Relaxed crystal structures

Rb2CdGeTe4 (I-42m), relaxed in r2SCAN+rVV10:
{"group": "I-42m", "cell": {"a": 8.752, "c": 7.271}, "sites": [["Rb", "4c", 0, 0.5, 0], ["Cd", "2a", 0, 0, 0], ["Ge", "2b", 0, 0, 0.5], ["Te", "8i", 0.1655, 0.1655, 0.2755]]}

Li2CdGeTe4 (I-42m), relaxed in r2SCAN+rVV10:
{"group": "I-42m", "cell": {"a": 6.246, "c": 12.52}, "sites": [["Li", "4d", 0, 0.5, 0.25], ["Cd", "2a", 0, 0, 0], ["Ge", "2b", 0, 0, 0.5], ["Te", "8i", 0.2321, 0.2321, 0.3728]]}

Cs2CdGeTe4 (I-42m), relaxed in r2SCAN+rVV10:
{"group": "I-42m", "cell": {"a": 9.05, "c": 7.382}, "sites": [["Cs", "4c", 0, 0.5, 0], ["Cd", "2a", 0, 0, 0], ["Ge", "2b", 0, 0, 0.5], ["Te", "8i", 0.1585, 0.1585, 0.2755]]}

BaCdGeTe4 (Ama2), relaxed in r2SCAN+rVV10:
{"group": "Ama2", "cell": {"a": 12.074, "b": 11.874, "c": 7.129}, "sites": [["Ba", "4a", 0, 0, 0], ["Cd", "4b", 0.25, 0.152, 0.4156], ["Ge", "4b", 0.25, 0.2761, 0.9859], ["Te", "4b", 0.25, 0.0896, 0.7903], ["Te", "4b", 0.25, 0.4315, 0.7362], ["Te", "8c", 0.0784, 0.265, 0.2075]]}

K2CdGeTe4 (I-42m), relaxed in r2SCAN+rVV10:
{"group": "I-42m", "cell": {"a": 8.519, "c": 7.214}, "sites": [["K", "4c", 0, 0.5, 0], ["Cd", "2a", 0, 0, 0], ["Ge", "2b", 0, 0, 0.5], ["Te", "8i", 0.1709, 0.1709, 0.2759]]}

Ag2CdGeTe4 (I-4), relaxed in r2SCAN+rVV10:
{"group": "I-4", "cell": {"a": 6.387, "c": 12.422}, "sites": [["Ag", "2a", 0, 0, 0], ["Ag", "2c", 0, 0.5, 0.25], ["Cd", "2b", 0, 0, 0.5], ["Ge", "2d", 0, 0.5, 0.75], ["Te", "8g", 0.2334, 0.2579, 0.8699]]}
